Relaxed structures from a DFT study of an In dangling bond (backed by two As and one O) near the interface of HfO2 on In-terminated InAs(001)

They can include metastable forms and reference structures, such as a clean host or a free molecule. Learned potentials proposed many of the starting structures, and made any amorphous part.

A reaction's end (As40H3Hf42In48O95, charge +1), relaxed in r2SCAN:
228
Lattice="12.2171 0 0 0 12.2171 0 -0.5656 0.4822 28.2393" pbc="T T T"
O 0.882 0.736 0.048
In 12.037 2.757 0.249
In 5.903 3.255 0.217
In 8.618 6.871 0.42
In 9.291 11.903 0.457
In 2.858 0.097 0.748
In 2.76 6.52 0.768
As 10.662 7.959 1.61
As 1.202 4.629 1.706
As 7.368 4.893 1.714
As 7.349 10.791 1.78
As 10.365 1.62 1.851
As 4.559 1.673 1.927
As 4.524 8.031 1.872
As 1.295 10.682 2.039
In 2.883 3.238 3.239
In 11.897 6.218 3.199
In 9.01 9.286 3.232
In 8.847 3.291 3.271
In 5.963 0.103 3.431
In 11.989 0.132 3.364
In 5.889 6.332 3.364
In 2.885 9.269 3.514
As 1.341 1.714 4.798
As 10.433 4.731 4.82
As 4.325 4.782 4.832
As 1.252 7.668 4.83
As 7.476 7.83 4.842
As 7.436 1.719 4.885
As 10.417 10.841 4.855
As 4.41 10.85 4.97
In 5.846 3.237 6.345
In 12.018 3.216 6.324
In 11.969 9.273 6.306
In 2.82 0.19 6.369
In 8.944 0.164 6.398
In 2.784 6.232 6.404
In 8.939 6.271 6.358
In 5.95 9.306 6.425
As 1.297 10.802 7.82
As 4.31 1.736 7.904
As 10.507 1.685 7.875
As 7.365 4.783 7.862
As 4.352 7.776 7.88
As 10.467 7.774 7.901
As 1.246 4.75 7.953
As 7.458 10.838 7.97
In 8.966 3.281 9.295
In 5.836 0.165 9.364
In 5.842 6.269 9.431
In 2.798 9.288 9.374
In 11.999 12.298 9.353
In 2.791 3.242 9.458
In 11.968 6.31 9.496
In 8.967 9.255 9.479
As 7.419 1.757 10.752
As 1.22 1.662 10.892
As 4.31 10.823 10.872
As 4.275 4.827 10.998
As 10.371 4.791 10.964
As 7.376 7.748 11.013
As 1.305 7.837 11.036
As 10.64 10.679 10.967
In 9.007 12.361 12.056
In 5.976 3.323 12.304
In 2.77 12.352 12.348
In 11.879 3.18 12.383
In 5.739 9.247 12.436
In 2.743 6.311 12.628
In 8.868 6.25 12.608
In -0.004 9.373 12.773
As 7.307 11.06 13.547
As 4.399 1.738 13.624
As 10.203 1.661 13.767
As 1.195 4.584 14.013
As 7.321 4.671 14.149
As 10.588 7.621 14.127
As 4.238 7.924 14.181
As 1.523 11.063 14.255
H 8.195 10.224 14.425
In 3.037 3.2 15.244
In 5.801 12.468 15.167
In 11.817 0.4 15.332
In 8.513 2.713 15.523
In 11.507 5.531 15.527
In 5.583 6.092 15.489
In 9.656 9.117 16.02
In 3.241 9.711 15.962
O 10.067 4.125 16.147
O 3.9 4.921 16.077
O 11.132 10.738 16.066
O 5.153 10.82 16.224
O 6.68 1.704 16.456
O 2.756 1.724 16.622
H 8.101 9.548 16.599
O -0.127 1.982 16.797
O 9.437 1.687 17.192
O 1.593 9.252 17.336
O 5.638 6.339 17.645
O 8.466 6.595 17.643
O 10.901 8.341 17.594
O 11.802 5.364 17.698
Hf 10.728 3.211 17.835
O 4.156 9.056 17.821
Hf -0.182 10.183 17.789
Hf 1.486 1.716 18.041
Hf 3.888 5.299 18.089
Hf 5.707 10.373 18.181
Hf 5.857 1.831 18.309
O 4.716 3.375 18.314
O 0.816 11.947 18.293
O 7.55 11.415 18.541
O 4.926 12.295 18.497
O 2.296 3.917 18.559
Hf 10.25 6.672 18.564
O 10.127 10.869 18.612
O 2.314 6.544 18.714
Hf 9.101 0.494 18.813
O 6.971 8.903 18.943
Hf 7.094 6.826 18.992
Hf 2.61 8.676 19.111
O 0.129 3.089 19.206
O 9.767 4.61 19.159
O 7.58 2.038 19.28
Hf 0.79 5.16 19.453
O 10.048 2.137 19.647
O 2.62 1.289 19.689
O 0.485 9.621 19.706
Hf 8.654 9.973 19.759
O 2.917 10.601 19.767
O 9.042 7.777 19.884
O 11.785 6.873 19.988
O 4.379 5.12 20.065
O 7.259 5.09 20.065
O 4.365 7.916 20.191
O 5.365 10.45 20.238
Hf 3.487 3.227 20.254
Hf 8.479 3.512 20.339
O 5.067 1.903 20.43
Hf 1.252 11.508 20.459
Hf 4.263 12.128 20.467
O 11.753 12.526 20.57
O 9.027 11.861 20.748
O 2.155 4.917 20.999
Hf 11.556 2.38 21.114
O 1.863 7.871 21.127
Hf -0.037 8.424 21.301
O 10.242 9.543 21.254
O -0.278 4.542 21.388
Hf 3.478 6.516 21.43
O 6.889 7.318 21.47
Hf 5.624 8.914 21.525
O 7.686 9.777 21.711
O 1.256 2.525 21.823
O 2.681 12.174 21.847
O 5.823 12.355 21.905
O 9.739 3.241 21.995
O 6.986 3.301 22.025
O 8.891 5.858 22.044
Hf 8.89 7.963 22.032
Hf 10.586 11.519 22.103
O 0.425 10.464 22.186
O 3.752 2.932 22.288
Hf 6.915 5.317 22.341
O 5.012 5.629 22.524
Hf 5.526 1.97 22.606
O 11.206 1.173 22.714
O 10.868 7.448 22.658
Hf 10.575 5.104 22.816
O 4.231 8.074 22.785
Hf 1.429 4.476 22.894
Hf 2.337 1.466 23.244
O 5.593 10.12 23.246
Hf 7.165 11.421 23.183
O 2.745 5.888 23.326
O 9.046 12.273 23.407
O 0.099 5.65 23.834
Hf 9.849 1.956 23.988
O 8.612 8.066 23.988
O 4.104 1.067 24.1
O 6.711 1.072 24.094
O 11.119 3.519 24.126
O 10.85 10.633 24.052
O 1.897 3.171 24.325
O 6.872 5.358 24.348
O 1.03 0.43 24.355
Hf 4.544 6.15 24.445
Hf 0.734 10.598 24.4
Hf 4.274 9.266 24.573
O 9.843 5.743 24.68
O 0.394 8.588 24.695
O 2.754 10.589 24.732
Hf 10.603 7.834 24.82
O 8.397 3.038 24.881
O 7.774 10.546 24.974
O 5.776 7.825 25.069
O 3.207 7.656 25.267
O 4.155 4.538 25.427
O 10.648 0.961 25.532
Hf 11.6 4.817 25.72
Hf 7.486 8.595 25.739
Hf 9.629 11.216 25.676
Hf 8.272 4.882 25.892
Hf 7.016 1.839 25.955
Hf 3.929 12.262 26.011
Hf 1.365 7.377 26.106
O 9.726 9.143 26.055
O 5.067 10.446 26.062
O 1.389 5.346 26.181
Hf 0.353 1.015 26.304
Hf 2.552 3.675 26.303
O 11.541 6.824 26.261
O 0.212 11.115 26.331
O 2.438 1.452 26.495
O 8.233 0.503 26.645
O 0.279 3.131 26.574
O 8.115 6.768 26.613
O 5.294 1.274 26.702
O 6.924 3.654 26.971
O 10.042 4.342 26.963
H 2.905 6.722 27.417
O 1.023 8.459 27.744
O 6.928 8.9 27.673
O 10.085 11.186 27.686
O 3.5 11.49 27.856
O 3.382 4.085 27.997
In -0.411 10.006 28.184
In 5.175 10.102 28.224

A reaction's end (As40H3Hf42In48O95, charge +1), relaxed in r2SCAN:
228
Lattice="12.2171 0 0 0 12.2171 0 -0.5656 0.4822 28.2393" pbc="T T T"
O 0.905 0.725 0.045
In 5.917 3.246 0.215
In 12.06 2.748 0.254
In 8.63 6.869 0.413
In 9.309 11.881 0.453
In 2.872 0.081 0.758
In 2.774 6.51 0.761
As 10.674 7.953 1.611
As 1.217 4.622 1.713
As 7.382 4.886 1.711
As 10.377 1.606 1.845
As 7.365 10.775 1.784
As 4.569 1.666 1.928
As 4.538 8.022 1.867
As 1.304 10.668 2.043
In 11.906 6.212 3.205
In 9.025 9.269 3.249
In 2.894 3.228 3.252
In 8.859 3.278 3.27
In 5.974 0.093 3.432
In 11.997 0.121 3.37
In 5.901 6.322 3.365
In 2.899 9.255 3.516
As 1.349 1.7 4.808
As 10.441 4.72 4.824
As 4.338 4.775 4.842
As 1.264 7.661 4.838
As 7.443 1.711 4.888
As 7.486 7.811 4.857
As 10.434 10.829 4.871
As 4.42 10.839 4.973
In 12.021 3.204 6.333
In 11.994 9.266 6.331
In 8.943 0.148 6.403
In 2.827 0.174 6.38
In 5.855 3.226 6.359
In 2.795 6.226 6.415
In 8.941 6.243 6.378
In 5.96 9.298 6.434
As 4.317 1.721 7.916
As 10.502 1.673 7.878
As 7.371 4.754 7.898
As 4.362 7.769 7.896
As 10.471 7.764 7.903
As 1.326 10.789 7.859
As 1.257 4.736 7.959
As 7.459 10.83 7.985
In 8.957 3.229 9.338
In 2.848 9.289 9.427
In 11.984 12.284 9.357
In 5.836 12.371 9.389
In 2.797 3.226 9.472
In 5.85 6.268 9.452
In 11.973 6.298 9.491
In 8.973 9.239 9.491
As 7.425 1.694 10.82
As 1.201 1.654 10.89
As 4.291 4.803 11.015
As 10.362 4.791 10.957
As 1.302 7.833 11.034
As 7.361 7.767 11.036
As 10.618 10.69 10.976
As 4.367 10.816 10.955
In 8.915 12.235 12.19
In 6.038 3.341 12.329
In 2.73 12.325 12.346
In 11.838 3.16 12.373
In 2.755 6.319 12.61
In 8.886 6.279 12.599
In 5.862 9.329 12.576
In -0.048 9.349 12.757
As 4.347 1.783 13.56
As 10.148 1.667 13.764
As 7.762 10.627 13.883
As 1.115 4.642 13.979
As 7.352 4.684 14.175
As 10.539 7.657 14.169
As 4.255 7.914 14.172
As 1.487 11.042 14.252
H 6.997 11.642 14.699
In 2.952 3.28 15.162
In 11.79 0.42 15.296
In 11.436 5.551 15.518
In 5.583 6.081 15.488
In 8.452 2.677 15.558
In 4.846 0.657 15.771
In 9.442 9.375 15.8
In 3.206 9.637 15.944
O 10.05 4.099 16.146
O 3.896 4.906 16.075
O 11.067 10.796 16.06
O 4.998 10.899 16.245
O 6.538 1.78 16.541
O 2.948 1.655 16.57
O -0.049 2.026 16.74
H 8.158 9.394 16.951
O 9.435 1.68 17.206
O 1.581 9.248 17.32
O 5.638 6.335 17.637
O 8.458 6.546 17.649
O 10.895 8.37 17.555
O 11.804 5.369 17.673
Hf -0.247 10.124 17.743
Hf 10.749 3.208 17.823
O 4.172 9.037 17.813
Hf 1.535 1.687 17.99
Hf 3.882 5.315 18.086
Hf 5.7 10.381 18.188
O 0.831 11.98 18.262
O 4.708 3.405 18.373
Hf 5.911 1.913 18.453
O 2.297 3.932 18.524
Hf 10.258 6.722 18.507
O 4.957 12.358 18.476
O 10.152 10.893 18.637
O 7.559 11.413 18.562
O 2.303 6.557 18.696
Hf 9.129 0.49 18.851
Hf 7.095 6.807 18.99
O 6.917 8.893 19.003
Hf 2.61 8.683 19.094
O 0.168 3.055 19.181
O 9.812 4.612 19.151
O 7.643 2.047 19.373
Hf 0.78 5.163 19.425
O 10.088 2.146 19.643
O 2.643 1.322 19.65
O 0.484 9.629 19.676
Hf 8.653 9.959 19.738
O 2.922 10.629 19.718
O 9.041 7.785 19.855
O 11.786 6.877 19.963
O 7.252 5.073 20.054
O 4.364 5.155 20.069
O 4.356 7.935 20.183
O 5.351 10.482 20.216
Hf 3.459 3.26 20.268
Hf 8.544 3.56 20.36
Hf 1.238 11.495 20.419
O 5.052 1.926 20.469
Hf 4.248 12.151 20.462
O 11.751 12.519 20.556
O 9.025 11.851 20.771
O 2.147 4.939 20.985
Hf 11.587 2.372 21.102
O 1.865 7.891 21.109
O 10.246 9.533 21.245
Hf -0.041 8.424 21.276
O -0.27 4.533 21.375
Hf 3.479 6.538 21.429
O 6.897 7.308 21.469
Hf 5.642 8.919 21.49
O 7.694 9.767 21.685
O 1.296 2.534 21.788
O 2.669 12.186 21.815
O 5.822 12.366 21.896
O 9.77 3.227 22.009
O 6.994 3.307 22.049
O 8.904 5.826 22.007
Hf 8.896 7.947 22.011
Hf 10.6 11.512 22.103
O 0.428 10.459 22.165
O 3.755 2.963 22.305
Hf 6.917 5.315 22.354
O 5.015 5.633 22.523
Hf 5.527 1.982 22.618
O 10.876 7.433 22.638
O 11.237 1.166 22.707
Hf 10.592 5.099 22.812
O 4.251 8.083 22.767
Hf 1.443 4.482 22.887
Hf 2.34 1.47 23.235
O 5.612 10.123 23.218
Hf 7.18 11.428 23.156
O 2.748 5.901 23.321
O 9.066 12.273 23.419
O 0.112 5.652 23.827
Hf 9.877 1.954 23.985
O 8.624 8.052 23.965
O 10.867 10.625 24.046
O 4.106 1.066 24.085
O 6.718 1.063 24.089
O 11.144 3.518 24.127
O 1.043 0.425 24.346
O 1.888 3.168 24.317
O 6.88 5.356 24.354
Hf 4.55 6.152 24.442
Hf 0.753 10.593 24.389
Hf 4.297 9.27 24.553
O 9.853 5.737 24.671
O 0.408 8.584 24.683
O 2.773 10.59 24.709
Hf 10.617 7.829 24.804
O 8.419 3.027 24.88
O 7.784 10.538 24.947
O 5.79 7.825 25.055
O 3.221 7.665 25.256
O 4.16 4.534 25.413
O 10.667 0.954 25.531
Hf 11.614 4.813 25.719
Hf 7.503 8.589 25.724
Hf 9.634 11.211 25.658
Hf 7.036 1.829 25.949
Hf 8.287 4.874 25.893
O 9.73 9.135 26.034
O 5.08 10.447 26.05
Hf 3.941 12.26 26.003
Hf 1.379 7.375 26.096
O 1.401 5.344 26.175
O 11.553 6.824 26.248
Hf 0.371 1.007 26.301
Hf 2.562 3.669 26.296
O 0.247 11.108 26.324
O 2.452 1.452 26.479
O 8.243 0.486 26.641
O 0.293 3.127 26.578
O 8.127 6.762 26.607
O 5.305 1.275 26.688
O 6.939 3.644 26.967
O 10.055 4.343 26.961
H 2.916 6.718 27.407
O 1.036 8.451 27.737
O 6.944 8.898 27.657
O 10.104 11.174 27.668
O 3.515 11.489 27.848
O 3.398 4.077 27.987
In -0.391 10.003 28.176
In 5.192 10.098 28.214

A reaction's end (As40H3Hf42In48O95, charge +1), relaxed in r2SCAN:
228
Lattice="12.2171 0 0 0 12.2171 0 -0.5656 0.4822 28.2393" pbc="T T T"
O 0.901 0.736 0.044
In 5.896 3.249 0.211
In 12.053 2.759 0.256
In 8.621 6.88 0.401
In 9.289 11.896 0.462
In 2.861 0.094 0.76
In 2.773 6.509 0.756
As 10.68 7.94 1.602
As 1.23 4.615 1.72
As 7.391 4.878 1.699
As 7.37 10.761 1.799
As 10.389 1.603 1.854
As 4.58 1.658 1.931
As 4.548 8.011 1.863
As 1.312 10.66 2.039
In 11.92 6.206 3.205
In 2.915 3.22 3.258
In 8.872 3.278 3.267
In 9.049 9.254 3.251
In 5.99 0.088 3.439
In 12.019 0.114 3.371
In 5.923 6.312 3.361
In 2.917 9.25 3.509
As 1.389 1.674 4.816
As 10.472 4.698 4.825
As 4.381 4.75 4.846
As 1.299 7.642 4.835
As 7.484 1.69 4.89
As 7.527 7.776 4.859
As 10.477 10.803 4.872
As 4.45 10.816 4.976
In 12.06 3.182 6.328
In 12.045 9.247 6.337
In 8.994 0.124 6.4
In 2.871 0.15 6.397
In 5.901 3.199 6.366
In 2.837 6.206 6.408
In 8.979 6.207 6.394
In 6.008 9.275 6.421
As 10.571 1.629 7.88
As 4.387 1.68 7.931
As 1.308 4.705 7.948
As 7.439 4.688 7.925
As 4.434 7.728 7.882
As 10.523 7.736 7.901
As 1.391 10.75 7.883
As 7.517 10.797 7.973
In 9.022 3.142 9.37
In 5.913 6.222 9.447
In 2.954 9.253 9.426
In -0.16 12.258 9.379
In 5.923 12.334 9.405
In 2.855 3.197 9.456
In -0.184 6.271 9.479
In 9.03 9.214 9.484
As 1.313 1.606 10.904
As 7.528 1.587 10.891
As 10.448 4.731 10.941
As 4.349 4.764 11.001
As 7.445 7.714 11.024
As 1.416 7.77 11.005
As 4.502 10.744 10.977
As 10.676 10.652 10.985
In 6.044 3.248 12.298
In 9.012 12.122 12.333
In 2.903 12.307 12.342
In 11.949 3.131 12.364
In 8.944 6.192 12.568
In 2.831 6.26 12.631
In 5.979 9.222 12.624
In 0.102 9.342 12.674
As 4.556 1.623 13.66
As 10.245 1.668 13.771
As 1.303 4.504 13.989
As 10.746 7.532 14.009
As 7.33 4.69 14.123
As 7.734 10.606 14.108
As 4.271 7.91 14.192
As 1.574 11.044 14.209
In 3.161 3.126 15.227
In 6.019 12.329 15.156
In -0.25 0.489 15.278
In 8.543 2.796 15.493
In 11.641 5.512 15.493
In 5.593 6.087 15.512
In 9.753 9.325 15.577
In 3.209 9.702 15.952
O 11.189 10.844 15.995
O 10.127 4.199 16.083
O 3.928 4.881 16.075
O 5.123 10.802 16.232
H 9.235 11.986 16.373
O 6.667 1.668 16.469
H 8.538 11.791 16.549
O 2.68 1.705 16.597
O -0.175 2.015 16.81
O 9.342 1.912 17.245
O 1.521 9.25 17.323
O 10.675 8.467 17.42
O 8.393 6.566 17.626
O 11.791 5.444 17.673
O 5.595 6.346 17.659
Hf 10.706 3.319 17.826
O 4.097 9.055 17.817
Hf -0.251 10.225 17.764
Hf 1.44 1.757 18.036
Hf 3.86 5.28 18.087
Hf 5.637 10.376 18.185
Hf 5.827 1.82 18.299
O 4.667 3.35 18.307
O 0.77 11.969 18.263
Hf 10.196 6.765 18.461
O 7.493 11.454 18.544
O 4.874 12.302 18.509
O 2.254 3.925 18.559
O 10.095 10.933 18.578
O 2.294 6.553 18.698
Hf 9.049 0.566 18.787
O 6.991 8.943 18.803
Hf 7.055 6.851 18.99
O 9.738 4.673 19.139
Hf 2.549 8.687 19.093
O 0.089 3.153 19.206
O 7.529 2.051 19.317
Hf 0.748 5.218 19.449
O 2.556 1.275 19.686
O 10.022 2.177 19.65
O 0.436 9.659 19.673
Hf 8.624 10.022 19.72
O 9.013 7.816 19.84
O 2.886 10.602 19.766
O 11.735 6.947 19.911
O 4.338 5.105 20.065
O 7.222 5.112 20.061
O 4.347 7.926 20.186
O 5.338 10.445 20.246
Hf 3.422 3.227 20.272
Hf 8.458 3.547 20.324
O 5.004 1.908 20.445
Hf 1.23 11.553 20.421
Hf 4.236 12.131 20.478
O 11.735 0.354 20.554
O 9.012 11.909 20.707
O 2.114 4.958 20.993
Hf 11.532 2.423 21.101
O 1.82 7.885 21.094
O 10.211 9.58 21.226
Hf -0.077 8.464 21.269
O -0.307 4.595 21.38
Hf 3.447 6.536 21.414
O 6.869 7.353 21.43
Hf 5.586 8.929 21.541
O 7.659 9.809 21.679
O 1.254 2.57 21.792
O 2.65 12.197 21.845
O 5.803 12.367 21.901
O 6.957 3.325 22.019
O 9.715 3.28 21.986
O 8.861 5.893 22.029
Hf 8.865 7.999 21.998
Hf 10.566 11.558 22.073
O 0.398 10.491 22.157
O 3.732 2.975 22.303
Hf 6.892 5.339 22.326
O 4.996 5.687 22.509
Hf 5.499 1.99 22.598
O 10.845 7.476 22.626
O 11.199 1.208 22.7
Hf 10.544 5.138 22.805
O 4.175 8.114 22.782
Hf 1.397 4.512 22.892
Hf 2.311 1.496 23.235
Hf 7.149 11.443 23.174
O 2.725 5.911 23.319
O 5.584 10.133 23.258
O 9.027 12.309 23.371
O 0.07 5.688 23.833
Hf 9.841 1.977 23.98
O 8.594 8.095 23.957
O 10.832 10.667 24.03
O 4.079 1.086 24.086
O 6.687 1.085 24.089
O 11.105 3.547 24.11
O 1.009 0.449 24.345
O 1.858 3.196 24.317
O 6.847 5.369 24.335
Hf 4.523 6.17 24.438
Hf 0.714 10.618 24.374
Hf 4.25 9.285 24.576
O 9.816 5.766 24.669
O 0.376 8.609 24.685
O 2.735 10.612 24.731
Hf 10.587 7.848 24.798
O 8.383 3.049 24.872
O 7.772 10.572 24.964
O 5.759 7.841 25.052
O 3.191 7.671 25.27
O 4.129 4.556 25.416
O 10.635 0.978 25.524
Hf 11.573 4.832 25.716
Hf 7.472 8.615 25.717
Hf 9.626 11.23 25.673
Hf 7.011 1.846 25.949
Hf 8.248 4.896 25.881
O 9.713 9.154 26.034
Hf 3.917 12.28 26.002
Hf 1.343 7.389 26.097
O 5.058 10.461 26.058
O 1.363 5.357 26.183
O 11.519 6.844 26.25
Hf 0.344 1.023 26.297
Hf 2.534 3.688 26.294
O 0.19 11.125 26.312
O 2.426 1.468 26.471
O 0.253 3.139 26.571
O 8.095 6.785 26.593
O 8.226 0.512 26.652
O 5.282 1.293 26.693
O 6.907 3.663 26.958
O 10.018 4.363 26.954
H 2.898 6.723 27.397
O 1.022 8.46 27.742
O 6.931 8.915 27.658
O 10.083 11.185 27.682
O 3.501 11.505 27.85
O 3.375 4.077 27.99
In -0.408 10.011 28.175
In 5.178 10.113 28.218

A reaction's end (As40H3Hf42In48O95, charge +1), relaxed in HSE06:
228
Lattice="12.2171 0 0 0 12.2171 0 -0.5656 0.4822 28.2393" pbc="T T T"
O 0.916 0.746 0.053
In 5.911 3.286 0.235
In 12.059 2.761 0.261
In 8.614 6.878 0.424
In 9.303 11.892 0.464
In 2.864 0.093 0.781
In 2.738 6.539 0.785
As 10.651 7.963 1.629
As 1.204 4.633 1.732
As 7.377 4.902 1.736
As 7.354 10.793 1.789
As 10.378 1.616 1.851
As 4.56 1.69 1.933
As 4.517 8.035 1.88
As 1.293 10.691 2.063
In 11.887 6.222 3.211
In 9.002 9.284 3.249
In 2.884 3.238 3.26
In 8.858 3.284 3.275
In 5.961 0.112 3.43
In 11.984 0.137 3.385
In 5.882 6.336 3.372
In 2.886 9.27 3.527
As 1.34 1.714 4.813
As 10.432 4.729 4.828
As 4.327 4.784 4.843
As 1.251 7.671 4.837
As 7.439 1.719 4.886
As 7.469 7.827 4.852
As 10.414 10.84 4.864
As 4.412 10.855 4.971
In 5.85 3.236 6.347
In 12.015 3.216 6.333
In 11.968 9.273 6.312
In 2.822 0.189 6.374
In 8.942 0.164 6.402
In 2.783 6.235 6.407
In 8.934 6.268 6.362
In 5.946 9.309 6.427
As 1.294 10.805 7.821
As 4.315 1.735 7.904
As 10.502 1.685 7.878
As 7.366 4.779 7.867
As 4.352 7.776 7.881
As 10.464 7.772 7.901
As 1.247 4.749 7.953
As 7.456 10.837 7.969
In 8.961 3.275 9.3
In 5.838 0.163 9.363
In 5.843 6.268 9.429
In 2.797 9.29 9.366
In 11.994 12.299 9.353
In 2.794 3.241 9.454
In 11.963 6.304 9.49
In 8.964 9.254 9.475
As 7.42 1.748 10.757
As 1.222 1.66 10.884
As 4.306 10.823 10.864
As 4.279 4.823 10.993
As 10.37 4.788 10.961
As 7.376 7.748 11.01
As 1.305 7.833 11.019
As 10.633 10.68 10.964
In 9 12.349 12.068
In 5.971 3.311 12.299
In 2.767 12.349 12.341
In 11.88 3.175 12.37
In 5.734 9.247 12.421
In 8.865 6.247 12.602
In 2.745 6.316 12.611
In -0.002 9.365 12.75
As 7.285 11.059 13.544
As 4.389 1.736 13.618
As 10.21 1.655 13.761
As 1.2 4.587 13.987
As 7.319 4.663 14.136
As 10.603 7.607 14.109
As 4.242 7.919 14.169
As 1.522 11.048 14.237
H 8.136 10.22 14.449
In 3.032 3.207 15.227
In 5.789 12.469 15.162
In 11.828 0.394 15.315
In 8.526 2.718 15.51
In 11.523 5.523 15.512
In 5.577 6.079 15.475
In 9.699 9.111 16.001
In 3.245 9.704 15.957
O 10.091 4.12 16.124
O 3.904 4.913 16.069
O 11.156 10.741 16.064
O 5.139 10.832 16.223
O 6.671 1.698 16.444
H 8.138 9.555 16.545
O 2.726 1.749 16.604
O -0.14 1.947 16.806
O 9.419 1.712 17.191
O 1.603 9.269 17.334
O 5.65 6.33 17.625
O 8.48 6.6 17.636
O 10.909 8.347 17.592
O 11.805 5.371 17.687
Hf 10.73 3.213 17.825
O 4.156 9.061 17.815
Hf -0.176 10.19 17.793
Hf 1.484 1.718 18.043
Hf 3.895 5.301 18.081
Hf 5.704 10.376 18.18
Hf 5.863 1.831 18.303
O 4.723 3.377 18.321
O 0.824 11.947 18.317
O 7.556 11.412 18.533
O 4.936 12.299 18.5
O 2.304 3.924 18.559
Hf 10.259 6.673 18.557
O 10.129 10.876 18.603
O 2.322 6.546 18.703
Hf 9.099 0.499 18.806
O 6.977 8.905 18.922
Hf 7.107 6.83 18.976
O 9.769 4.607 19.14
Hf 2.615 8.683 19.11
O 0.132 3.095 19.197
O 7.585 2.039 19.272
Hf 0.802 5.163 19.445
O 10.053 2.138 19.638
O 2.636 1.311 19.682
O 0.494 9.619 19.705
Hf 8.655 9.978 19.752
O 2.921 10.604 19.776
O 9.039 7.779 19.877
O 11.785 6.868 19.982
O 4.379 5.135 20.055
O 7.272 5.101 20.061
Hf 3.507 3.232 20.241
O 4.357 7.931 20.199
O 5.371 10.454 20.235
Hf 8.481 3.517 20.329
O 5.08 1.899 20.426
Hf 1.252 11.501 20.465
Hf 4.266 12.133 20.466
O 11.763 12.528 20.589
O 9.037 11.858 20.733
O 2.161 4.908 20.992
Hf 11.554 2.383 21.113
O 1.857 7.865 21.114
O 10.238 9.54 21.249
Hf -0.04 8.424 21.295
O -0.274 4.541 21.391
Hf 3.478 6.519 21.427
O 6.888 7.325 21.471
Hf 5.623 8.919 21.529
O 7.683 9.778 21.707
O 1.235 2.523 21.849
O 2.677 12.185 21.838
O 5.815 12.354 21.918
O 6.984 3.308 22.015
O 9.738 3.253 21.98
O 8.89 5.866 22.047
Hf 8.886 7.965 22.027
Hf 10.582 11.519 22.104
O 0.415 10.452 22.186
O 3.75 2.912 22.274
Hf 6.914 5.323 22.336
O 5.011 5.629 22.523
Hf 5.528 1.968 22.608
O 11.173 1.179 22.706
O 10.868 7.455 22.658
Hf 10.57 5.101 22.816
O 4.232 8.069 22.791
Hf 1.427 4.473 22.884
Hf 2.34 1.468 23.248
Hf 7.153 11.421 23.203
O 2.739 5.893 23.309
O 5.589 10.114 23.251
O 9.037 12.259 23.409
O 0.092 5.633 23.83
Hf 9.843 1.948 24.001
O 8.613 8.072 23.983
O 4.107 1.068 24.101
O 6.715 1.076 24.098
O 11.093 3.519 24.13
O 10.85 10.636 24.059
O 1.897 3.177 24.323
O 6.881 5.354 24.341
O 1.023 0.43 24.354
Hf 4.53 6.162 24.436
Hf 0.727 10.603 24.412
Hf 4.268 9.264 24.581
O 9.841 5.747 24.681
O 0.386 8.594 24.711
O 2.75 10.592 24.731
Hf 10.598 7.835 24.816
O 8.392 3.028 24.898
O 7.763 10.544 24.988
O 5.767 7.827 25.071
O 3.196 7.658 25.273
O 4.143 4.554 25.416
O 10.648 0.95 25.534
Hf 11.591 4.817 25.72
Hf 7.487 8.583 25.743
Hf 9.623 11.209 25.683
Hf 8.269 4.878 25.893
Hf 7.015 1.832 25.971
Hf 3.916 12.261 26.02
Hf 1.352 7.379 26.12
O 9.706 9.136 26.051
O 5.039 10.436 26.08
O 1.379 5.349 26.185
Hf 0.361 1.02 26.308
Hf 2.554 3.686 26.297
O 11.54 6.823 26.252
O 0.227 11.123 26.342
O 2.437 1.464 26.468
O 0.27 3.134 26.583
O 8.103 6.76 26.628
O 8.239 0.501 26.662
O 5.299 1.249 26.697
O 6.916 3.647 26.98
O 10.039 4.348 26.963
H 2.88 6.722 27.435
O 6.92 8.893 27.675
O 10.091 11.174 27.692
O 0.998 8.457 27.762
O 3.501 11.508 27.873
O 3.406 4.077 27.983
In -0.398 10.025 28.206
In 5.178 10.109 28.232
